Relaxed crystal structures

MgSc6S8 (P63mc), relaxed in r2SCAN:
{"group": "P6_3mc", "cell": {"a": 7.331, "c": 12.224}, "sites": [["Mg", "2b", "1/3", "2/3", 0.13], ["Sc", "6c", 0.8359, 0.1641, 0.1038], ["Sc", "6c", 0.8335, 0.1665, 0.3703], ["S", "2a", 0, 0, -0.0148], ["S", "6c", 0.4956, 0.5044, -0.0077], ["S", "2b", "1/3", "2/3", 0.7373], ["S", "6c", 0.1611, 0.8389, 0.2366]]}

MgSc6S8 (R3m), relaxed in r2SCAN:
{"group": "R3m", "cell": {"a": 7.341, "c": 72.609}, "sites": [["Mg", "3a", 0, 0, 0.0631], ["Mg", "3a", 0, 0, 0.4792], ["Mg", "3a", 0, 0, 0.8982], ["Mg", "3a", 0, 0, 0.3155], ["Sc", "9b", 0.4992, 0.5008, 0.3558], ["Sc", "9b", 0.5016, 0.4984, 0.0628], ["Sc", "9b", 0.4992, 0.5008, 0.7712], ["Sc", "9b", 0.5011, 0.4989, 0.4789], ["Sc", "9b", 0.4999, 0.5001, 0.1873], ["Sc", "9b", 0.5019, 0.4981, 0.8937], ["Sc", "9b", 0.5001, 0.4999, 0.9385], ["Sc", "9b", 0.4977, 0.5023, 0.3111], ["S", "3a", 0, 0, 0.0003], ["S", "9b", 0.506, 0.494, 0.0001], ["S", "3a", 0, 0, 0.7091], ["S", "9b", 0.4993, 0.5007, 0.7092], ["S", "3a", 0, 0, 0.4171], ["S", "9b", 0.5018, 0.4982, 0.4168], ["S", "3a", 0, 0, 0.125], ["S", "9b", 0.4984, 0.5016, 0.1252], ["S", "3a", 0, 0, 0.8329], ["S", "9b", 0.5011, 0.4989, 0.8329], ["S", "3a", 0, 0, 0.5404], ["S", "9b", 0.4946, 0.5054, 0.5417], ["S", "3a", 0, 0, 0.2494], ["S", "9b", 0.4941, 0.5059, 0.2493], ["S", "3a", 0, 0, 0.6245], ["S", "9b", 0.5045, 0.4955, 0.6257]]}

MgSc6S8 (Fm-3m), relaxed in PBEsol:
{"group": "Fm-3m", "cell": {"a": 10.268}, "sites": [["Mg", "4a", 0, 0, 0], ["Sc", "24d", 0, 0.25, 0.25], ["S", "8c", 0.25, 0.25, 0.25], ["S", "24e", 0.2499, 0, 0]]}
